Relaxed structures from a DFT study of an O vacancy near the interface of HfO2 on Si(001)

They can include metastable forms and reference structures, such as a clean host or a free molecule. Learned potentials proposed many of the starting structures, and made any amorphous part.

A periodic cell (H8Hf78O179Si208, charge +1, net moment 1 μB), relaxed in HSE06:
473
Lattice="10.8885 10.8885 0 -10.8885 10.8885 0 -0.3885 -0.5417 31.6355" pbc="T T T"
O 1.356 9.331 0.197
O 1.347 20.246 0.169
O 1.198 4.143 0.292
O 1.204 15.022 0.274
Si -3.239 8.391 0.385
Si 7.686 8.384 0.424
Si 0.214 10.486 0.414
Si 0.166 21.359 0.41
Si -5.5 10.729 0.454
Si 5.403 10.68 0.452
Si 2.412 13.945 0.544
Si 2.404 3.064 0.561
Si -0.015 5.179 0.665
Si 2.414 8.201 0.723
Si -5.042 15.853 0.728
Si 5.84 15.853 0.735
Si -0.008 16.06 0.652
Si 2.403 19.113 0.698
Si -3.433 14.065 0.762
Si 7.45 14.066 0.761
Si 1.236 1.306 1.685
Si -1.54 9.487 1.678
Si 9.354 9.477 1.731
Si 1.262 12.197 1.703
Si -1.575 4.021 1.94
Si 3.986 4.094 1.929
Si -4.181 6.796 1.891
Si 6.716 6.784 1.9
Si -6.947 9.506 1.882
Si 3.958 9.483 1.897
Si -4.333 12.225 1.875
Si 6.548 12.217 1.858
Si -1.566 14.906 1.936
Si 3.982 14.979 1.924
Si 1.149 6.731 1.984
Si 1.15 17.628 1.963
Si -2.851 10.863 3.121
Si 8.028 10.866 3.132
Si -0.153 2.596 3.157
Si -5.595 8.122 3.229
Si 5.306 8.106 3.245
Si -0.249 8.155 3.199
Si -8.33 10.901 3.183
Si 2.578 10.895 3.19
Si -0.146 13.483 3.16
Si -0.24 19.028 3.219
Si 2.601 5.428 3.282
Si -2.831 5.472 3.297
Si -5.661 13.545 3.297
Si 5.225 13.54 3.288
Si -2.822 16.35 3.303
Si 2.596 16.322 3.268
Si 1.203 4.006 4.535
Si -4.208 9.509 4.525
Si 1.171 9.516 4.519
Si 6.681 9.507 4.537
Si 1.206 14.899 4.533
Si 1.172 20.405 4.526
Si 3.925 6.793 4.631
Si -7.008 12.201 4.634
Si -1.516 12.182 4.551
Si 3.89 12.2 4.64
Si 9.366 12.188 4.554
Si -4.248 14.947 4.579
Si 6.637 14.948 4.571
Si 3.922 17.687 4.619
Si -1.497 6.806 4.653
Si -1.495 17.684 4.665
Si -0.121 5.395 5.925
Si -2.894 8.164 5.948
Si 2.529 8.161 5.921
Si -5.586 10.838 5.917
Si -0.173 10.841 5.93
Si 5.305 10.837 5.926
Si 10.71 10.841 5.93
Si -2.873 13.568 5.909
Si 8.011 13.575 5.909
Si -0.118 16.277 5.933
Si 2.531 19.049 5.922
Si 2.531 2.688 5.962
Si 5.282 5.406 5.96
Si 7.998 8.161 5.955
Si 2.534 13.579 5.959
Si 5.277 16.297 5.95
Si 1.169 1.323 7.292
Si -1.513 4.049 7.263
Si 3.909 4.047 7.314
Si -4.249 6.788 7.286
Si 1.211 6.766 7.302
Si 6.641 6.788 7.293
Si -6.967 9.493 7.27
Si -1.528 9.497 7.314
Si 3.918 9.493 7.273
Si 9.361 9.497 7.319
Si -4.24 12.211 7.284
Si 1.172 12.213 7.291
Si 6.65 12.214 7.287
Si -1.511 14.931 7.267
Si 3.91 14.939 7.311
Si 1.214 17.655 7.304
Si -0.174 2.696 8.645
Si -2.869 5.422 8.609
Si -5.627 8.127 8.642
Si 5.26 8.128 8.644
Si -8.33 10.855 8.616
Si 2.558 10.857 8.618
Si -0.172 13.581 8.649
Si -2.867 16.307 8.612
Si 2.563 5.414 8.684
Si -0.171 8.121 8.658
Si -2.892 10.857 8.672
Si 7.996 10.858 8.675
Si -5.606 13.565 8.655
Si 5.282 13.568 8.655
Si 2.564 16.302 8.686
Si -0.169 19.009 8.66
Si -1.524 1.348 10.01
Si 1.182 4.039 10.026
Si -4.226 4.077 9.967
Si -1.53 6.75 10.013
Si -6.949 6.771 10.034
Si 3.937 6.771 10.034
Si -9.671 9.494 9.982
Si -4.283 9.485 10.012
Si 1.216 9.495 9.981
Si 6.604 9.487 10.013
Si -6.997 12.202 9.999
Si -1.524 12.234 10.011
Si 3.892 12.205 10
Si 1.184 14.927 10.028
Si -4.227 14.963 9.968
Si -1.528 17.637 10.015
Si -0.13 -0.015 11.329
Si -2.871 2.746 11.34
Si -2.94 8.082 11.348
Si 7.949 8.083 11.348
Si -0.13 10.872 11.331
Si -2.871 13.633 11.341
Si 2.544 2.667 11.382
Si -5.581 5.389 11.371
Si -0.166 5.404 11.396
Si 5.306 5.388 11.371
Si -8.324 8.145 11.361
Si 2.563 8.146 11.361
Si -5.66 10.845 11.372
Si 5.228 10.848 11.373
Si 2.545 13.556 11.385
Si -0.163 16.292 11.399
Si -1.535 9.485 12.575
Si 9.354 9.487 12.572
Si -4.308 12.309 12.615
Si 6.581 12.311 12.616
Si 3.936 4.021 12.708
Si 1.241 6.762 12.714
Si 3.938 14.91 12.71
Si 1.245 17.651 12.715
Si 1.194 1.317 12.779
Si -1.524 4.055 12.783
Si -4.261 6.724 12.792
Si 6.627 6.724 12.79
Si -7.005 9.481 12.78
Si 3.882 9.482 12.779
Si 1.195 12.205 12.781
Si -1.523 14.943 12.784
Si -2.904 10.923 13.795
Si 7.985 10.924 13.795
Si -0.2 8.142 13.943
Si -0.197 19.033 13.94
Si 2.642 5.399 14.079
Si -5.668 8.077 14.127
Si 5.22 8.078 14.126
Si -5.622 13.576 14.119
Si 5.269 13.578 14.122
Si 2.647 16.288 14.082
Si -0.128 2.719 14.154
Si -2.893 5.367 14.193
Si -8.348 10.854 14.181
Si 2.541 10.853 14.184
Si -0.127 13.606 14.156
Si -2.892 16.256 14.191
Si -4.217 9.59 15.14
Si 6.672 9.591 15.14
Si -1.649 1.314 15.281
Si -1.65 12.202 15.282
Si -1.425 6.767 15.393
Si -9.773 9.417 15.412
Si 1.115 9.413 15.412
Si -1.423 17.658 15.389
Si 1.301 4.088 15.502
Si -6.931 12.189 15.548
Si 3.959 12.19 15.55
Si 1.306 14.975 15.502
Si -4.298 4.022 15.587
Si -6.965 6.712 15.615
Si 3.919 6.713 15.609
Si -4.299 14.91 15.581
Si -2.782 8.344 16.422
Si 8.112 8.348 16.419
Si -0.569 10.593 16.546
Si 10.321 10.597 16.548
Si 1.982 7.608 16.631
Si 1.985 18.5 16.628
Si 0.326 5.862 16.7
Si -5.343 10.873 16.737
Si 5.549 10.874 16.739
Si 0.331 16.755 16.691
Si -3.214 13.176 16.754
Si 7.678 13.176 16.757
Si 2.905 2.963 16.876
Si 2.909 13.851 16.88
Si 5.135 5.197 17.083
Si 5.14 16.087 17.096
O -1.718 9.486 17.194
O 9.171 9.49 17.193
O -3.906 7.661 17.333
O 6.988 7.658 17.326
O -4.258 11.997 17.299
O 6.636 11.995 17.303
O 4.025 4.015 17.551
O 4.029 14.902 17.56
H -2.512 2.826 17.949
H -2.516 13.717 17.945
O -0.304 0.422 18.012
H 2.187 8.036 18.032
O -5.889 9.906 17.965
O 5 9.907 17.968
O -0.3 11.301 18.012
H 2.184 18.927 18.031
O -0.042 5.42 18.209
O -0.035 16.314 18.201
O 2.342 2.327 18.273
O 2.346 13.209 18.275
O -5.163 5.756 18.523
O 5.721 5.759 18.509
Hf -4.917 8.002 19.028
Hf 5.963 8.009 19.01
Hf -1.668 10.227 19.296
Hf 9.213 10.245 19.296
Hf 0.986 1.406 19.448
O -3.177 8.979 19.419
O 7.697 8.999 19.408
Hf 0.986 12.289 19.445
O -9.22 10.31 19.543
O 1.668 10.304 19.548
O -6.986 7.904 19.577
O 3.9 7.908 19.581
Hf -7.217 10.009 19.706
Hf 3.673 10.014 19.713
O -0.323 2.847 19.79
O -0.324 13.734 19.77
O -2.319 6.155 19.867
O -2.82 11.775 19.879
O 8.074 11.796 19.895
O -6.574 11.961 19.947
Hf -0.784 15.757 19.942
O -2.316 17.052 19.854
Hf -0.784 4.865 19.957
O 4.321 11.964 19.956
O -4.935 13.909 20.039
O 5.957 13.91 20.061
Hf -6.964 14.07 20.204
Hf 3.927 14.068 20.209
O -0.787 8.754 20.311
O -0.798 19.656 20.305
Hf -4.078 15.858 20.428
O 2.471 4.576 20.492
Hf -4.072 4.962 20.456
O 2.47 15.463 20.49
O -5.409 9.742 20.627
O 5.471 9.748 20.642
O -2.4 14.674 20.616
O -2.394 3.785 20.654
O -4.382 7.128 20.744
O 6.501 7.129 20.714
O -0.408 0.392 20.771
O -0.413 11.276 20.769
Hf -4.659 11.797 20.773
Hf 6.24 11.794 20.791
O 2.079 1.993 21.058
O 4.802 5.069 21.05
Hf 3.339 6.633 21.142
O 2.073 12.876 21.058
O 4.8 15.961 21.06
Hf 3.327 17.521 21.133
Hf -2.519 7.854 21.174
Hf -2.531 18.749 21.153
Hf -1.696 12.914 21.339
Hf -1.686 2.021 21.38
O 0.327 5.295 21.542
Hf -10.044 9.601 21.47
Hf 0.844 9.586 21.473
O 0.322 16.176 21.532
O 1.511 7.658 21.594
O -7.951 10.09 21.634
O 2.93 10.091 21.641
O 1.504 18.551 21.572
O -3.282 9.889 21.907
O 7.598 9.928 21.894
O -3.577 12.833 22.172
O 7.305 12.836 22.206
O -6.849 13.781 22.239
O 4.013 13.793 22.246
Hf 1.647 3.826 22.275
O -6.483 7.684 22.33
O 4.413 7.687 22.335
Hf 1.641 14.714 22.274
O -1.766 6.364 22.439
O -1.763 17.271 22.418
O -4.012 4.939 22.513
O -0.243 13.708 22.538
O -4.002 15.86 22.48
O -0.231 2.839 22.56
O -5.645 11.375 22.652
O 5.222 11.388 22.665
Hf -7.696 11.777 22.736
Hf 3.177 11.775 22.741
Hf -5.205 9.125 22.755
Hf 5.681 9.14 22.763
O -0.71 19.652 22.847
O 3.035 5.444 22.938
O -0.72 8.745 22.856
O 3.017 16.348 22.933
Hf 0.147 6.781 23.003
Hf 0.145 17.682 22.982
O 7.394 7.984 23.225
Hf -5.871 15.417 23.221
Hf 4.983 15.439 23.225
O -3.492 7.969 23.263
O 1.056 10.643 23.272
O -9.81 10.659 23.269
O -1.695 11.655 23.414
O 9.24 11.666 23.392
O 2.032 2.277 23.671
Hf -2.289 9.75 23.728
Hf 8.609 9.78 23.703
O 2.011 13.157 23.67
Hf -3.076 6.017 24.021
Hf 0.184 12.363 24.048
Hf -3.077 16.926 24
Hf 0.209 1.496 24.083
O 0.859 5.064 24.063
Hf -4.092 12.384 24.084
Hf 6.741 12.39 24.101
O 0.844 15.968 24.052
O 1.631 7.747 24.372
O -4.225 10.366 24.447
O 6.671 10.375 24.425
O -4.862 14.148 24.378
O 5.899 14.131 24.436
O 1.615 18.647 24.351
O -5.176 6.003 24.526
O 5.711 6.008 24.519
O -7.581 10.663 24.499
O 3.285 10.653 24.513
O -5.928 8.603 24.77
O 4.954 8.613 24.778
O -0.972 17.573 24.834
Hf 2.617 5.997 24.94
O -0.961 6.666 24.853
Hf 2.593 16.911 24.945
O 3.67 4.245 25.101
O 3.626 15.159 25.093
O -2.353 4.431 25.22
O -2.367 15.346 25.217
Hf -9.23 9.611 25.256
Hf 1.662 9.595 25.293
O 0.241 2.868 25.549
O 0.188 13.786 25.474
O 5.127 12.218 25.646
O -5.752 12.257 25.61
O -2.023 9.617 25.73
O 8.854 9.639 25.701
Hf -0.404 15.745 25.746
Hf -0.381 4.805 25.769
O -10.165 11.311 25.798
O 0.732 11.328 25.803
O -2.885 12.401 25.787
O 7.972 12.424 25.762
O -3.252 17.969 25.816
O -3.25 7.042 25.861
Hf -6.086 10.297 25.895
Hf 4.756 10.283 25.927
Hf -5.23 7.268 26.112
Hf 5.67 7.272 26.104
Hf -6.543 13.882 26.436
Hf 4.383 13.91 26.383
O 1.41 5.649 26.542
O -7.251 6.845 26.5
O 3.648 6.842 26.498
O 1.39 16.563 26.542
Hf -1.488 7.76 26.559
Hf -1.495 18.685 26.554
O 0.309 19.637 26.738
O 0.358 8.702 26.759
O -7.835 9.516 26.778
O 3.039 9.527 26.845
Hf -3.118 14.194 26.832
Hf -3.103 3.311 26.857
O -4.962 4.206 26.904
O -4.974 15.066 26.904
O 6.242 9.232 27.042
O -4.657 9.201 27.066
Hf -2.829 10.777 27.342
Hf 7.981 10.788 27.275
Hf 0.431 12.823 27.253
O 2.473 13.548 27.327
O -1.121 14.304 27.329
Hf 0.457 1.828 27.366
O 2.488 2.687 27.372
O -1.125 3.389 27.362
O -0.993 5.995 27.514
O -1.009 16.905 27.509
O -1.089 0.482 27.864
O -0.955 11.364 27.894
O -6.379 11.209 27.951
O 4.479 11.202 28.003
O -3.739 12.594 28.048
O 7.072 12.61 28.013
Hf 2.308 6.639 28.101
O -4.809 6.747 28.137
O 6.168 6.737 28.116
Hf 2.314 17.54 28.122
O -1.93 8.902 28.238
O 8.807 8.873 28.226
O -9.485 11.101 28.566
O -3.076 4.338 28.738
O 3.659 5.278 28.674
Hf -0.074 9.656 28.688
O 4.707 13.834 28.747
O -3.07 15.218 28.718
O 3.655 16.155 28.681
Hf -0.089 20.612 28.695
Hf -7.782 9.937 28.778
O -6.153 13.83 28.774
Hf -5.058 4.894 28.89
Hf 3.297 9.81 28.918
Hf -5.042 15.78 28.883
Hf -0.819 4.625 29.032
O -9.258 8.457 28.972
O 1.701 8.499 29.01
Hf -0.811 15.52 29.015
O 0.511 2.979 29.097
O 0.516 13.834 29.054
Hf 2.481 3.614 29.184
O 1.186 5.365 29.187
Hf -4.559 8.495 29.199
Hf 6.586 8.474 29.164
O -3.917 10.442 29.18
O 6.947 10.48 29.191
Hf 2.489 14.479 29.151
O 1.188 16.225 29.173
O 4.537 8.424 29.262
O -6.531 8.477 29.279
Hf -5.23 12.053 29.285
Hf 5.644 12.072 29.299
O -3.408 7.378 30.488
O 10.196 10.207 30.529
O -0.534 10.281 30.509
O -3.288 18.265 30.538
O 4.442 10.81 30.667
O -6.391 10.902 30.678
O 2.756 13.279 30.73
O -5.521 4.829 30.806
O -8.127 13.31 30.755
O -5.5 15.741 30.803
O -1.109 5.105 30.928
H -3.615 13.178 30.918
H 7.261 13.189 30.911
O -1.107 15.971 30.913
H 2.673 6.994 31.192
H 2.66 17.897 31.174
O -4.786 9.031 31.595
O 6.151 9.018 31.6

A periodic cell (H8Hf78O179Si208), relaxed in HSE06:
473
Lattice="10.8885 10.8885 0 -10.8885 10.8885 0 -0.3885 -0.5417 31.6355" pbc="T T T"
O 1.337 9.337 0.184
O 1.351 20.246 0.178
O 1.195 4.14 0.307
O 1.194 15.023 0.305
Si -3.235 8.398 0.397
Si 7.659 8.394 0.408
Si 0.194 10.491 0.408
Si 0.176 21.367 0.407
Si -5.495 10.732 0.456
Si 5.403 10.731 0.462
Si 2.409 3.069 0.562
Si 2.413 13.958 0.561
Si -0.013 5.186 0.664
Si 2.409 8.221 0.71
Si -5.044 15.856 0.737
Si 5.845 15.857 0.737
Si -0.013 16.07 0.661
Si 2.408 19.115 0.707
Si -3.432 14.071 0.772
Si 7.456 14.071 0.773
Si 1.242 1.311 1.69
Si -1.54 9.491 1.694
Si 9.348 9.482 1.711
Si 1.254 12.201 1.696
Si -1.573 4.032 1.946
Si 3.985 4.099 1.937
Si -4.18 6.8 1.897
Si 6.707 6.796 1.901
Si -6.943 9.511 1.887
Si 3.948 9.511 1.885
Si -4.335 12.231 1.881
Si 6.558 12.231 1.887
Si -1.572 14.918 1.946
Si 3.987 14.989 1.937
Si 1.151 6.745 1.978
Si 1.15 17.635 1.971
Si -2.853 10.869 3.128
Si 8.036 10.868 3.135
Si -0.15 2.603 3.159
Si -5.594 8.126 3.234
Si 5.294 8.125 3.236
Si -0.248 8.158 3.206
Si -8.328 10.905 3.187
Si 2.568 10.905 3.191
Si -0.147 13.49 3.159
Si -0.246 19.039 3.213
Si 2.598 5.439 3.28
Si -2.831 5.478 3.304
Si -5.662 13.551 3.303
Si 5.228 13.552 3.305
Si 2.598 16.33 3.277
Si -2.83 16.363 3.306
Si 1.204 4.014 4.536
Si -4.209 9.514 4.531
Si 1.169 9.523 4.523
Si 6.678 9.513 4.534
Si 1.204 14.904 4.535
Si 1.169 20.411 4.525
Si 3.923 6.806 4.628
Si -7.008 12.206 4.638
Si -1.518 12.191 4.553
Si 3.885 12.207 4.642
Si 9.372 12.192 4.557
Si -4.251 14.956 4.583
Si 6.639 14.958 4.583
Si 3.923 17.696 4.626
Si -1.497 6.81 4.659
Si -1.497 17.694 4.663
Si -0.122 5.399 5.929
Si 2.527 8.168 5.923
Si -5.587 10.843 5.921
Si -0.176 10.848 5.932
Si 5.303 10.843 5.925
Si 10.713 10.848 5.934
Si -2.875 13.576 5.911
Si 8.013 13.578 5.912
Si -0.121 16.284 5.931
Si 2.528 19.056 5.924
Si 2.531 2.696 5.963
Si 5.278 5.417 5.958
Si -2.894 8.17 5.952
Si 7.994 8.168 5.954
Si 2.531 13.585 5.962
Si 5.277 16.306 5.958
Si 1.17 1.33 7.294
Si -1.512 4.052 7.266
Si 3.908 4.055 7.314
Si -4.249 6.795 7.291
Si 1.21 6.772 7.304
Si 6.639 6.794 7.293
Si -6.969 9.499 7.273
Si -1.529 9.504 7.317
Si 3.918 9.499 7.273
Si 9.359 9.504 7.318
Si -4.241 12.218 7.286
Si 1.17 12.219 7.293
Si 6.649 12.219 7.287
Si -1.512 14.938 7.267
Si 3.908 14.945 7.314
Si 1.211 17.66 7.304
Si -0.174 2.7 8.648
Si -2.869 5.426 8.611
Si -5.629 8.134 8.645
Si 5.259 8.133 8.645
Si -8.331 10.862 8.619
Si 2.557 10.862 8.618
Si -0.174 13.587 8.649
Si -2.869 16.313 8.612
Si 2.562 5.419 8.686
Si -0.172 8.126 8.659
Si -2.894 10.863 8.674
Si 7.995 10.863 8.675
Si -5.607 13.572 8.655
Si 5.281 13.573 8.655
Si 2.562 16.307 8.687
Si -0.172 19.014 8.66
Si -1.525 1.352 10.011
Si 1.182 4.044 10.028
Si -4.227 4.081 9.968
Si -6.952 6.776 10.035
Si -1.531 6.754 10.015
Si 3.936 6.776 10.035
Si -9.673 9.499 9.981
Si -4.285 9.491 10.014
Si 1.215 9.499 9.981
Si 6.604 9.491 10.014
Si -6.997 12.209 10
Si -1.525 12.239 10.011
Si 3.891 12.209 10
Si 1.182 14.932 10.028
Si -4.228 14.969 9.968
Si -1.531 17.642 10.015
Si -0.131 -0.012 11.329
Si -2.872 2.75 11.339
Si -2.941 8.086 11.349
Si 7.947 8.087 11.349
Si -0.132 10.876 11.33
Si -2.872 13.638 11.34
Si 2.543 2.672 11.384
Si -5.582 5.393 11.371
Si -0.166 5.408 11.397
Si 5.306 5.393 11.371
Si -8.327 8.15 11.36
Si 2.562 8.149 11.36
Si -5.661 10.851 11.373
Si 5.227 10.851 11.373
Si 2.543 13.56 11.384
Si -0.166 16.296 11.398
Si -1.535 9.489 12.575
Si 9.354 9.489 12.574
Si -4.308 12.314 12.614
Si 6.581 12.314 12.614
Si 3.936 4.025 12.708
Si 1.241 6.766 12.713
Si 3.936 14.914 12.708
Si 1.242 17.654 12.713
Si 1.193 1.32 12.779
Si -1.525 4.058 12.782
Si -4.262 6.727 12.791
Si 6.626 6.727 12.791
Si -7.007 9.484 12.778
Si 3.881 9.484 12.778
Si 1.193 12.208 12.779
Si -1.525 14.946 12.783
Si -2.905 10.927 13.794
Si 7.984 10.927 13.794
Si -0.201 8.144 13.943
Si -0.2 19.034 13.942
Si 2.643 5.404 14.079
Si -5.67 8.08 14.125
Si 5.219 8.081 14.126
Si -5.621 13.58 14.117
Si 5.268 13.58 14.117
Si 2.643 16.292 14.079
Si -0.13 2.721 14.154
Si -2.894 5.369 14.192
Si -8.349 10.856 14.18
Si 2.539 10.855 14.18
Si -0.13 13.609 14.154
Si -2.894 16.258 14.192
Si -4.217 9.592 15.137
Si 6.673 9.592 15.137
Si -1.65 1.316 15.282
Si -1.65 12.204 15.282
Si -1.426 6.768 15.393
Si -9.774 9.417 15.411
Si 1.114 9.416 15.411
Si -1.425 17.658 15.392
Si 1.302 4.09 15.498
Si -6.931 12.192 15.543
Si 3.959 12.191 15.542
Si 1.302 14.978 15.497
Si -4.3 4.024 15.583
Si -6.968 6.714 15.61
Si 3.92 6.715 15.611
Si -4.3 14.912 15.582
Si -2.784 8.345 16.42
Si 8.107 8.347 16.42
Si -0.571 10.594 16.546
Si 10.319 10.596 16.547
Si 1.982 7.611 16.629
Si 1.983 18.5 16.627
Si 0.327 5.863 16.699
Si -5.345 10.874 16.733
Si 5.545 10.874 16.734
Si 0.328 16.752 16.696
Si -3.214 13.178 16.755
Si 7.675 13.178 16.755
Si 2.904 2.962 16.871
Si 2.904 13.849 16.87
Si 5.135 5.199 17.087
Si 5.134 16.087 17.088
O -1.72 9.485 17.187
O 9.17 9.488 17.188
O -3.912 7.658 17.321
O 6.98 7.661 17.324
O -4.26 11.998 17.293
O 6.63 11.998 17.294
O 4.023 4.016 17.541
O 4.023 14.902 17.54
H -2.517 2.829 17.948
H -2.518 13.717 17.947
O -0.303 0.416 18.009
H 2.187 8.04 18.029
O -5.895 9.905 17.953
O 4.996 9.904 17.954
O -0.303 11.3 18.009
H 2.186 18.927 18.028
O -0.036 5.417 18.206
O -0.036 16.308 18.203
O 2.336 2.317 18.258
O 2.336 13.2 18.255
O -5.169 5.755 18.512
O 5.722 5.756 18.511
Hf -4.92 7.999 19.025
Hf 5.97 8.003 19.025
Hf -1.668 10.228 19.298
Hf 9.222 10.231 19.298
Hf 0.991 1.4 19.448
O -3.176 8.975 19.406
O 7.714 8.98 19.409
Hf 0.99 12.287 19.446
O -9.219 10.302 19.537
O 1.67 10.301 19.537
O -6.986 7.899 19.571
O 3.903 7.898 19.572
Hf -7.214 10.006 19.704
Hf 3.675 10.007 19.704
O -0.32 2.839 19.779
O -0.321 13.728 19.769
O -2.315 6.145 19.856
O -2.816 11.776 19.879
O 8.077 11.779 19.886
O -6.566 11.957 19.941
O 4.328 11.955 19.94
O -2.312 17.039 19.856
Hf -0.78 4.858 19.956
O -4.927 13.904 20.044
O 5.965 13.902 20.049
Hf -0.779 15.747 19.951
Hf -6.955 14.064 20.219
Hf 3.937 14.06 20.222
O -0.788 8.751 20.308
O -0.786 19.642 20.306
Hf -4.067 15.847 20.446
O 2.477 4.57 20.489
Hf -4.065 4.954 20.451
O 2.479 15.455 20.486
O -2.387 3.775 20.646
O -5.404 9.733 20.616
O 5.485 9.731 20.617
O -2.391 14.665 20.633
O -4.378 7.12 20.729
O 6.512 7.123 20.728
O -0.405 0.383 20.767
O -0.409 11.271 20.762
Hf -4.652 11.787 20.777
Hf 6.24 11.781 20.782
O 2.084 1.986 21.054
O 4.808 5.063 21.054
Hf 3.332 6.623 21.135
O 2.083 12.871 21.051
O 4.809 15.95 21.056
Hf 3.333 17.512 21.135
Hf -2.519 7.85 21.167
Hf -2.516 18.738 21.166
Hf -1.683 2.01 21.372
Hf -1.689 12.9 21.358
O 0.332 5.283 21.539
Hf -10.038 9.586 21.471
Hf 0.851 9.585 21.469
O 0.334 16.174 21.532
O 1.513 7.651 21.58
O -7.949 10.081 21.628
O 2.944 10.075 21.627
O 1.513 18.542 21.577
O -3.276 9.891 21.891
O 7.605 9.901 21.895
O -3.578 12.824 22.182
O 7.312 12.821 22.189
O -6.854 13.779 22.245
O 4.032 13.776 22.246
Hf 1.65 3.819 22.281
O -6.473 7.677 22.32
O 4.417 7.673 22.323
Hf 1.65 14.708 22.276
O -1.757 6.367 22.424
O -1.757 17.254 22.424
O -3.994 4.947 22.497
O -0.235 13.717 22.537
O -3.994 15.842 22.493
O -0.23 2.825 22.553
O -5.651 11.364 22.643
O 5.229 11.36 22.649
Hf -7.699 11.762 22.74
Hf 3.178 11.756 22.744
Hf -5.197 9.12 22.754
Hf 5.69 9.118 22.754
O 3.032 5.446 22.932
O -0.701 8.751 22.857
O 3.03 16.334 22.931
O -0.707 19.637 22.851
Hf 0.151 6.778 23
Hf 0.152 17.665 22.995
O -3.48 7.968 23.245
O 7.408 7.97 23.242
O 1.082 10.665 23.238
Hf -5.875 15.426 23.225
Hf 5.009 15.427 23.224
O -9.809 10.651 23.259
O -1.671 11.655 23.391
O 9.23 11.653 23.397
O 2.029 2.266 23.669
Hf -2.277 9.756 23.717
Hf 8.611 9.759 23.715
O 2.024 13.158 23.666
Hf -3.058 6.016 24.022
Hf -3.059 16.907 24.021
Hf 0.206 1.485 24.084
O 0.861 5.056 24.058
Hf -4.105 12.384 24.097
Hf 0.196 12.374 24.063
Hf 6.769 12.383 24.097
O 0.857 15.945 24.053
O 1.629 18.626 24.347
O 1.629 7.743 24.354
O -4.221 10.362 24.428
O 6.663 10.362 24.435
O -4.905 14.139 24.393
O 5.966 14.137 24.402
O -5.16 5.997 24.516
O 5.73 5.999 24.519
O -7.579 10.647 24.491
O 3.29 10.645 24.506
O -0.963 6.656 24.842
O -5.919 8.592 24.754
O 4.966 8.592 24.758
O -0.962 17.548 24.84
Hf 2.61 6.001 24.942
Hf 2.608 16.888 24.944
O 3.668 4.255 25.09
O 3.661 15.142 25.09
O -2.346 4.423 25.22
O -2.348 15.317 25.219
Hf -9.224 9.59 25.257
Hf 1.648 9.587 25.288
O 0.245 2.862 25.541
O 0.233 13.755 25.519
O -5.753 12.236 25.604
O 5.129 12.229 25.602
O -2.022 9.619 25.708
O 8.851 9.613 25.706
Hf -0.379 4.806 25.768
O -3.242 7.046 25.847
O -10.156 11.297 25.788
O 0.698 11.294 25.765
O -2.892 12.405 25.769
O 7.982 12.405 25.765
Hf -0.382 15.698 25.762
O -3.241 17.938 25.849
Hf -6.083 10.279 25.889
Hf 4.793 10.278 25.885
Hf -5.218 7.259 26.107
Hf 5.673 7.259 26.109
Hf -6.513 13.89 26.407
Hf 4.38 13.89 26.401
O 1.411 5.651 26.541
O -7.238 6.831 26.492
O 3.652 6.835 26.493
O 1.407 16.542 26.541
Hf -1.483 7.776 26.574
Hf -1.475 18.663 26.57
O 0.352 8.699 26.737
O 0.342 19.614 26.724
O -7.823 9.495 26.773
O 3.063 9.496 26.796
Hf -3.087 3.289 26.857
O -4.948 4.176 26.905
Hf -3.091 14.176 26.854
O -4.952 15.066 26.906
O -4.677 9.181 27.053
O 6.211 9.191 27.059
Hf -2.818 10.756 27.343
Hf 8.022 10.758 27.313
Hf 0.475 12.724 27.326
O 2.507 13.553 27.337
Hf 0.486 1.826 27.357
O 2.512 2.691 27.35
O -1.108 3.387 27.358
O -1.11 14.275 27.351
O -0.989 5.992 27.514
O -0.987 16.88 27.513
O -1.056 0.491 27.864
O -6.375 11.202 27.944
O -0.998 11.373 27.896
O 4.495 11.219 27.95
O -3.743 12.586 28.044
O 7.122 12.589 28.033
Hf 2.321 6.637 28.11
O -4.786 6.727 28.126
O 6.101 6.736 28.133
Hf 2.325 17.526 28.115
O -1.99 8.91 28.205
O 8.903 8.9 28.215
O -9.447 11.1 28.549
O -3.062 4.326 28.74
O 3.672 5.272 28.681
Hf -0.019 9.682 28.718
O -3.062 15.218 28.736
O 3.671 16.152 28.678
Hf -0.061 20.608 28.69
Hf -7.758 9.92 28.776
Hf 3.17 9.904 28.784
O -6.146 13.827 28.773
O 4.733 13.829 28.765
Hf -5.039 4.879 28.889
Hf -5.036 15.766 28.891
Hf -0.802 4.621 29.025
O -9.235 8.445 28.974
O 1.67 8.456 28.978
Hf -0.794 15.502 29.021
O 0.532 2.97 29.089
O 0.537 13.837 29.075
Hf 2.504 3.606 29.17
O 1.201 5.35 29.186
Hf -4.515 8.481 29.179
Hf 6.391 8.479 29.195
O -3.931 10.437 29.182
O 6.947 10.442 29.177
Hf 2.505 14.478 29.159
O 1.203 16.225 29.182
O -6.488 8.478 29.285
O 4.405 8.475 29.322
Hf -5.231 12.043 29.276
Hf 5.651 12.054 29.283
O -3.395 7.379 30.506
O 7.508 7.378 30.517
O 10.231 10.229 30.525
O -0.606 10.273 30.521
O -6.393 10.905 30.686
O 4.511 10.907 30.693
O -5.507 4.836 30.81
O -8.119 13.32 30.762
O 2.781 13.329 30.764
O -5.508 15.73 30.812
O -1.103 5.1 30.924
H -3.608 13.185 30.931
H 7.277 13.183 30.931
O -1.102 15.979 30.918
H 2.669 7.003 31.189
H 2.668 17.896 31.186
O -4.773 9.041 31.62
O 6.127 9.04 31.622
